Relaxed structures from a DFT study of F on O's site in amorphous In-Zn oxide (In:Zn = 1:1)

They can include metastable forms and reference structures, such as a clean host or a free molecule. Learned potentials proposed many of the starting structures, and made any amorphous part.

A periodic cell (FIn36O89Zn36, charge +1), relaxed in r2SCAN:
162
Lattice="12.7562 0 0 0 12.7562 0 0 0 12.7562" pbc="T T T"
O 0.472 7.223 0.149
In 8.968 0.946 0.301
In 8.386 6.012 0.286
In 4.726 7.654 0.253
O 10.915 12.312 0.298
O 6.834 1.655 0.574
O 2.114 3.832 0.583
O 3.946 11.113 0.708
O 6.954 7.47 0.838
O 3.461 1.041 0.853
In 5.474 12.717 0.91
Zn 4.102 4.379 0.964
In 10.848 4.18 1.077
O 10.415 6.268 1.135
F 9.228 9.437 1.131
In 2.047 12.225 1.116
O 10.412 2.155 1.229
O 3.59 6.164 1.193
In 11.199 10.39 1.159
O 6.688 10.859 1.165
O 0.628 10.505 1.295
Zn 11.791 0.779 1.533
O 7.552 4.779 1.747
O 0.828 1.247 1.904
Zn 6.727 3.062 1.906
O 8.672 0.271 2.194
Zn 5.008 10.198 2.194
In 0.014 6.819 2.271
O 4.891 8.277 2.287
O 4.832 3.351 2.434
O 12.606 4.684 2.4
O 11.697 8.596 2.404
In 1.513 3.425 2.513
Zn 3.874 1.69 2.694
In 8.181 11.113 2.66
O 1.721 7.89 2.937
In 6.765 7.394 3.043
O 5.067 0.23 3.051
O 10.255 10.679 3.119
In 3.505 6.905 3.191
In 1.018 9.778 3.202
O 10.205 3.784 3.289
In 9.683 1.684 3.396
Zn 8.56 4.853 3.367
In 9.849 8.598 3.446
O 2.029 11.707 3.35
O 8.796 6.811 3.478
O 7.729 9.259 3.49
O 11.455 0.393 3.564
O 7.543 2.355 3.593
O 2.422 2.054 3.938
O 2.517 4.877 3.964
O 5.317 6.023 3.95
Zn 6.622 0.645 4.072
In 0.74 0.716 4.066
Zn 4.59 4.225 4.13
O 4.899 10.347 4.093
Zn 3.79 11.831 4.369
In 11.746 4.519 4.466
O 12.615 6.438 4.531
O 7.625 11.826 4.582
Zn 11.214 11.454 4.653
O 12.623 9.76 4.915
O 0.091 2.752 5.021
O 8.254 4.88 5.285
In 6.593 9.933 5.256
Zn 1.705 6.348 5.438
Zn 8.905 6.697 5.532
O 3.318 7.436 5.538
O 6.801 7.772 5.537
O 9.5 1.609 5.567
In 7.72 2.938 5.607
O 10.094 8.318 5.572
In 2.225 3.332 5.736
Zn 12.015 7.966 5.662
O 4.382 3.3 5.791
Zn 5.124 6.638 5.818
O 0.469 12.409 5.897
O 6.702 1.125 6.089
O 3.656 12.7 6.113
Zn 4.785 1.521 6.343
Zn 11.262 2.274 6.253
Zn 1.006 10.465 6.261
O 10.447 11.468 6.443
In 8.527 12.503 6.418
O 10.98 4.271 6.474
O 1.595 5.004 6.847
O 8.015 10.439 6.871
Zn 1.939 0.324 6.989
Zn 3.728 8.713 7.011
O 5.299 9.96 6.981
Zn 9.765 9.616 7.057
O 2.612 10.325 7.244
O 12.581 7.112 7.304
Zn 7.273 7.186 7.313
Zn 12.397 5.195 7.446
O 2.056 2.208 7.563
O 7.479 3.434 7.6
Zn 9.293 4.458 7.582
O 9.035 6.382 7.623
O 5.599 6.245 7.673
O 11.467 1.354 7.909
In 11.879 11.999 7.926
O 12.696 10.061 7.954
In 4.361 11.603 7.966
O 4.921 0.983 8.317
Zn 6.835 9.982 8.286
Zn 6.821 1.662 8.387
O 8.295 0.366 8.499
In 6.011 4.482 8.665
Zn 2.045 4.751 8.742
O 1.023 12.661 8.735
O 3.895 8.199 8.932
In 12.076 8.214 8.936
Zn 3.572 2.171 8.981
O 0.102 4.103 9.042
O 3.942 4.088 9.043
O 7.358 8.291 8.955
O 10.138 9.024 8.961
Zn 1.689 10.22 8.98
In 0.458 2.014 9.103
O 9.717 3.508 9.312
In 10.012 1.317 9.519
O 5.894 11.116 9.462
In 9.047 7.139 9.63
In 5.697 7.432 9.775
O 3.192 11.233 9.826
O 10.955 12.008 9.869
O 6.596 2.85 10.027
O 7.282 5.695 10.006
O 11.128 6.546 10.137
O 0.975 8.746 10.156
In 7.378 12.227 10.402
O 2.285 1.835 10.461
In 11.285 4.239 10.504
In 2.699 7.523 10.453
Zn 10.216 10.314 10.53
Zn 2.055 12.655 10.458
Zn 8.162 3.895 10.583
O 2.058 5.548 10.591
O 11.777 1.846 10.702
Zn 3.896 4.698 10.915
O 8.62 1.038 11.088
O 4.562 6.487 11.213
O 8.481 10.698 11.285
In 4.507 10.675 11.35
Zn 12.017 12.706 11.431
O 5.734 8.966 11.543
Zn 5.904 2.059 11.632
O 5.6 12.711 11.554
O 9.002 7.63 11.698
O 1.05 11.932 11.922
O 9.349 4.401 12.012
O 3.021 8.898 12.042
O 11.502 9.412 11.991
O 4.522 3.362 12.094
In 11.177 7.234 12.176
Zn 2.796 2.307 12.276
O 12.159 4.665 12.267
In 0.955 9.371 12.257
Zn 1.199 5.327 12.385
In 7.615 9.236 12.478

A periodic cell (FIn36O89Zn36, charge +1), relaxed in HSE06:
162
Lattice="12.7562 0 0 0 12.7562 0 0 0 12.7562" pbc="T T T"
O 0.425 7.141 0.183
In 4.704 7.657 0.245
In 8.955 0.959 0.317
In 8.365 5.989 0.284
O 10.91 12.293 0.321
O 6.838 1.661 0.583
O 2.108 3.82 0.599
O 3.959 11.12 0.681
O 6.946 7.463 0.808
O 3.47 1.038 0.864
In 5.476 12.726 0.913
Zn 4.092 4.367 0.971
In 10.843 4.169 1.069
O 10.374 6.229 1.12
F 9.222 9.45 1.109
In 11.21 10.371 1.147
In 2.051 12.231 1.104
O 10.405 2.155 1.226
O 3.626 6.163 1.213
O 6.706 10.882 1.172
O 0.646 10.454 1.251
Zn 11.779 0.769 1.552
O 7.548 4.791 1.769
O 0.813 1.262 1.932
Zn 6.727 3.071 1.924
O 8.683 0.271 2.202
Zn 5.038 10.21 2.188
In 0.024 6.806 2.313
O 4.897 8.29 2.265
O 4.833 3.354 2.446
O 12.601 4.683 2.399
O 11.68 8.561 2.394
In 1.493 3.414 2.515
Zn 3.88 1.692 2.7
In 8.198 11.112 2.662
O 1.729 7.898 2.921
O 5.083 0.235 3.047
In 6.764 7.402 2.985
O 10.268 10.661 3.107
In 3.521 6.929 3.18
In 1.029 9.783 3.185
O 10.22 3.771 3.29
O 2.029 11.698 3.314
In 9.687 1.682 3.402
Zn 8.589 4.86 3.377
In 9.844 8.595 3.44
O 8.768 6.825 3.463
O 7.724 9.258 3.479
O 11.451 0.394 3.58
O 7.563 2.358 3.6
O 2.413 2.065 3.931
O 5.329 6.056 3.941
O 2.514 4.889 3.959
Zn 6.649 0.636 4.064
In 0.74 0.721 4.059
Zn 4.566 4.254 4.124
O 4.929 10.356 4.09
Zn 3.797 11.825 4.362
In 11.749 4.505 4.469
O 12.622 6.418 4.537
O 7.652 11.818 4.584
Zn 11.219 11.446 4.657
O 12.659 9.747 4.901
O 0.096 2.753 5.014
O 8.313 4.862 5.31
In 6.609 9.933 5.256
Zn 1.741 6.323 5.423
Zn 8.82 6.75 5.515
O 3.333 7.451 5.529
O 9.5 1.603 5.566
In 7.734 2.93 5.604
O 6.853 7.783 5.581
O 10.097 8.327 5.552
In 2.222 3.327 5.732
Zn 12.011 7.95 5.658
O 4.361 3.287 5.769
Zn 5.15 6.669 5.805
O 0.484 12.409 5.873
O 6.71 1.125 6.077
O 3.652 12.688 6.113
Zn 4.788 1.512 6.33
Zn 11.265 2.27 6.261
Zn 0.993 10.473 6.285
In 8.533 12.503 6.421
O 11.003 4.266 6.469
O 10.459 11.475 6.458
O 1.602 4.998 6.842
O 8.017 10.451 6.873
Zn 1.931 0.33 6.986
Zn 3.726 8.727 7.019
Zn 9.766 9.618 7.049
O 5.3 9.978 6.973
O 12.57 7.123 7.319
O 2.609 10.332 7.275
Zn 12.41 5.201 7.441
Zn 7.254 7.181 7.376
Zn 9.286 4.489 7.532
O 2.041 2.212 7.552
O 7.452 3.44 7.581
O 9.029 6.409 7.636
O 5.581 6.243 7.666
O 11.466 1.342 7.914
O 12.698 10.073 7.983
In 4.356 11.605 7.968
In 11.874 11.998 7.958
O 4.91 0.98 8.303
Zn 6.825 9.987 8.281
Zn 6.813 1.666 8.38
O 8.297 0.375 8.5
In 6.005 4.486 8.646
Zn 2.048 4.736 8.741
O 1.017 12.673 8.738
O 3.908 8.19 8.939
Zn 3.566 2.179 8.963
O 0.102 4.102 9.042
O 3.954 4.094 9.035
In 12.083 8.212 8.951
O 7.348 8.311 8.995
O 10.156 9.021 8.963
Zn 1.691 10.221 9.013
In 0.454 2.018 9.101
O 9.711 3.518 9.284
In 10.001 1.329 9.514
O 5.897 11.145 9.454
In 9.053 7.157 9.629
In 5.699 7.433 9.791
O 3.194 11.245 9.856
O 10.956 12.017 9.887
O 6.594 2.855 10.019
O 7.259 5.707 9.969
O 11.117 6.549 10.153
O 0.977 8.723 10.179
O 2.284 1.872 10.441
In 2.714 7.513 10.439
In 7.393 12.221 10.406
Zn 8.158 3.925 10.54
In 11.272 4.223 10.482
Zn 10.218 10.316 10.529
Zn 2.054 12.682 10.463
O 2.067 5.553 10.59
O 11.749 1.88 10.672
Zn 3.908 4.698 10.906
O 8.642 1.002 11.102
O 4.573 6.488 11.212
In 4.542 10.718 11.348
O 8.463 10.664 11.254
Zn 11.997 0.002 11.455
Zn 5.917 2.077 11.638
O 5.711 8.989 11.558
O 5.632 12.708 11.565
O 8.978 7.609 11.693
O 9.311 4.398 12.005
O 11.512 9.357 12.012
O 1.044 12.16 11.983
O 4.513 3.361 12.094
O 2.992 8.819 12.073
O 12.13 4.615 12.249
In 11.131 7.202 12.187
Zn 2.794 2.296 12.278
In 0.942 9.174 12.332
Zn 1.17 5.27 12.357
In 7.608 9.225 12.464
